Relaxed structures: Pnma TiB(001) on F-43m BAs(100)

5 cells of TiB(001) on 8 of BAs(100), with [1-10] along [011]; the film is strained by −0.8% and −0.9% in the plane and +0.5% along its normal. The learned potential PET-MAD placed the film on the substrate, for up to three pairs of terminations. DFT then relaxed up to 6 Å on each side of the interface, with the rest of the substrate held and the rest of the film rigid, and the same atoms of each slab alone.

The interface (As80B140Ti60), relaxed in r2SCAN+rVV10:
280
Lattice="6.7606 0 0 0 13.5212 0 0 0 50.4" pbc="T T F"
B 3.373 3.38 6.678
B 3.373 10.141 6.678
B 3.384 0 6.907
B 3.384 6.761 6.907
As 0.004 2.063 7.578
As 0.002 4.701 7.579
As 0.004 8.824 7.578
As 0.002 11.462 7.579
As 3.384 1.738 7.76
As 3.382 5.024 7.76
As 3.384 8.499 7.76
As 3.382 11.785 7.76
B 1.58 1.749 8.912
B 5.19 1.747 8.915
B 1.578 5.013 8.914
B 5.188 5.011 8.916
B 1.58 8.509 8.912
B 5.19 8.507 8.915
B 1.578 11.774 8.914
B 5.188 11.772 8.916
As 1.65 0.001 10.045
As 5.112 0 10.047
As 1.65 6.762 10.045
As 5.112 6.76 10.047
As 1.713 3.381 10.154
As 5.05 3.379 10.155
As 1.713 10.142 10.154
As 5.05 10.14 10.155
B 3.38 0 11.238
B 3.38 6.76 11.238
B 0 0 11.284
B 0.001 3.38 11.309
B 3.381 3.38 11.332
B 0 6.761 11.284
B 0.001 10.141 11.309
B 3.381 10.14 11.332
As 0 1.69 12.481
As 3.38 1.69 12.481
As 0 5.07 12.481
As 3.38 5.07 12.481
As 0 8.451 12.481
As 3.38 8.451 12.481
As 0 11.831 12.481
As 3.38 11.831 12.481
B 1.69 1.69 13.676
B 5.07 1.69 13.676
B 1.69 5.07 13.676
B 5.07 5.07 13.676
B 1.69 8.451 13.676
B 5.07 8.451 13.676
B 1.69 11.831 13.676
B 5.07 11.831 13.676
As 1.69 0 14.871
As 5.07 0 14.871
As 1.69 3.38 14.871
As 5.07 3.38 14.871
As 1.69 6.761 14.871
As 5.07 6.761 14.871
As 1.69 10.141 14.871
As 5.07 10.141 14.871
B 0 0 16.066
B 3.38 0 16.066
B 0 3.38 16.066
B 3.38 3.38 16.066
B 0 6.761 16.066
B 3.38 6.761 16.066
B 0 10.141 16.066
B 3.38 10.141 16.066
As 0 1.69 17.261
As 3.38 1.69 17.261
As 0 5.07 17.261
As 3.38 5.07 17.261
As 0 8.451 17.261
As 3.38 8.451 17.261
As 0 11.831 17.261
As 3.38 11.831 17.261
B 1.69 1.69 18.457
B 5.07 1.69 18.457
B 1.69 5.07 18.457
B 5.07 5.07 18.457
B 1.69 8.451 18.457
B 5.07 8.451 18.457
B 1.69 11.831 18.457
B 5.07 11.831 18.457
As 1.69 0 19.652
As 5.07 0 19.652
As 1.69 3.38 19.652
As 5.07 3.38 19.652
As 1.69 6.761 19.652
As 5.07 6.761 19.652
As 1.69 10.141 19.652
As 5.07 10.141 19.652
B 0 0 20.847
B 3.38 0 20.847
B 0 3.38 20.847
B 3.38 3.38 20.847
B 0 6.761 20.847
B 3.38 6.761 20.847
B 0 10.141 20.847
B 3.38 10.141 20.847
As 0 1.69 22.042
As 3.38 1.69 22.042
As 0 5.07 22.042
As 3.38 5.07 22.042
As 0 8.451 22.042
As 3.38 8.451 22.042
As 0 11.831 22.042
As 3.38 11.831 22.042
B 1.69 1.69 23.237
B 5.07 1.69 23.237
B 1.69 5.07 23.237
B 5.07 5.07 23.237
B 1.69 8.451 23.237
B 5.07 8.451 23.237
B 1.69 11.831 23.237
B 5.07 11.831 23.237
As 1.69 0 24.432
As 5.07 0 24.432
As 1.69 3.38 24.432
As 5.07 3.38 24.432
As 1.69 6.761 24.432
As 5.07 6.761 24.432
As 1.69 10.141 24.432
As 5.07 10.141 24.432
B 6.756 3.344 25.619
B 3.362 6.745 25.635
B 6.753 6.763 25.588
B 3.383 10.137 25.624
B 0.007 10.178 25.573
B 0.024 13.515 25.64
B 3.366 0.016 25.66
B 3.393 3.38 25.667
As 6.698 5.046 26.742
As 6.738 8.502 26.695
As 3.345 8.434 26.802
As 0.071 11.826 26.827
As 3.404 11.828 26.825
As 0.034 1.666 26.879
As 3.414 1.715 26.927
As 3.345 5.067 26.879
B 5.083 8.401 27.89
B 1.601 8.55 27.922
B 5.116 11.811 27.942
B 1.571 5.094 27.969
B 5.138 1.607 28.144
B 5.065 5.062 28.057
B 1.771 11.81 28.107
B 1.721 1.742 28.153
As 1.277 6.842 28.959
As 5.077 10.081 29.008
As 5.392 6.78 29.157
As 1.91 0.028 29.301
As 5.281 3.349 29.27
As 1.168 3.582 29.32
As 5.472 13.344 29.273
As 1.613 10.096 29.362
B 3.483 9.935 30.29
B 2.409 7.091 30.479
B 4.331 2.919 31.024
B 3.141 13.476 31.034
B 4.783 12.711 31.13
Ti 2.159 2.187 31.252
Ti 3.406 5.045 31.317
Ti 5.997 10.412 31.305
Ti 0.492 13.099 31.295
B 1.288 4.315 31.381
Ti 4.569 7.707 31.382
B 6.736 1.637 31.651
B 3.943 9.787 31.811
B 2.58 7.034 31.989
Ti 0.593 6.355 32.143
Ti 1.91 9.128 32.059
Ti 6.083 3.669 32.318
Ti 4.718 1.045 32.395
Ti 3.286 11.731 32.449
B 2.448 0.356 32.632
B 3.825 3.138 32.642
B 6.47 8.517 32.606
B 5.15 5.805 32.67
B 1.017 11.238 32.654
B 2.819 1.906 33.484
B 4.184 4.615 33.518
B 5.558 7.301 33.476
B 0.104 10.002 33.459
B 1.416 12.714 33.528
Ti 1.902 4.082 33.589
Ti 5.907 12.183 33.576
Ti 0.583 1.331 33.681
Ti 4.632 9.414 33.731
Ti 3.342 6.724 33.817
Ti 0.623 8.088 34.718
Ti 1.919 10.773 34.75
Ti 4.645 2.697 34.774
Ti 6.012 5.387 34.757
Ti 3.264 13.499 34.761
B 5.519 0.555 34.899
B 0.134 3.257 34.895
B 4.165 11.361 34.908
B 1.49 5.947 34.957
B 2.85 8.648 34.998
B 6.515 1.745 35.816
B 1.123 4.438 35.811
B 5.169 12.558 35.79
Ti 2.041 2.297 35.89
Ti 3.397 4.978 35.913
B 2.466 7.148 35.881
Ti 4.766 7.707 35.932
B 3.816 9.865 35.852
Ti 6.095 10.407 35.904
Ti 0.671 13.111 35.904
Ti 4.728 0.949 37.075
Ti 6.08 3.653 37.075
Ti 0.672 6.357 37.075
Ti 2.024 9.062 37.075
Ti 3.376 11.766 37.075
B 2.47 0.389 37.183
B 3.822 3.093 37.183
B 5.174 5.797 37.183
B 6.526 8.502 37.183
B 1.118 11.206 37.183
B 2.819 1.903 38.091
B 4.171 4.608 38.091
B 5.523 7.312 38.091
B 0.115 10.016 38.091
B 1.467 12.72 38.091
Ti 0.56 1.341 38.198
Ti 1.912 4.045 38.198
Ti 3.264 6.749 38.198
Ti 4.616 9.454 38.198
Ti 5.968 12.158 38.198
Ti 4.601 2.702 39.346
Ti 5.953 5.406 39.346
Ti 0.545 8.11 39.346
Ti 1.897 10.814 39.346
Ti 3.249 13.519 39.346
B 5.52 0.552 39.45
B 0.112 3.256 39.45
B 1.464 5.961 39.45
B 2.816 8.665 39.45
B 4.168 11.369 39.45
B 6.514 1.746 40.352
B 1.105 4.451 40.352
B 2.458 7.155 40.352
B 3.81 9.859 40.352
B 5.162 12.563 40.352
Ti 2 2.313 40.489
Ti 3.353 5.017 40.489
Ti 4.705 7.721 40.489
Ti 6.057 10.426 40.489
Ti 0.648 13.13 40.489
Ti 4.712 0.956 41.599
Ti 6.064 3.66 41.599
Ti 0.656 6.364 41.599
Ti 2.008 9.068 41.599
Ti 3.36 11.773 41.599
B 2.441 0.403 41.763
B 3.793 3.107 41.763
B 5.145 5.811 41.763
B 6.497 8.515 41.763
B 1.089 11.22 41.763
B 2.817 1.905 42.612
B 4.169 4.609 42.612
B 5.521 7.313 42.612
B 0.112 10.017 42.612
B 1.464 12.722 42.612
Ti 0.544 1.351 42.88
Ti 1.896 4.056 42.88
Ti 3.248 6.76 42.88
Ti 4.6 9.464 42.88
Ti 5.952 12.168 42.88
B 5.381 0.621 43.748
B 6.733 3.325 43.748
B 1.325 6.029 43.748
B 2.677 8.734 43.748
B 4.029 11.438 43.748
Ti 4.663 2.671 43.873
Ti 6.016 5.375 43.873
Ti 0.607 8.079 43.873
Ti 1.959 10.784 43.873
Ti 3.311 13.488 43.873
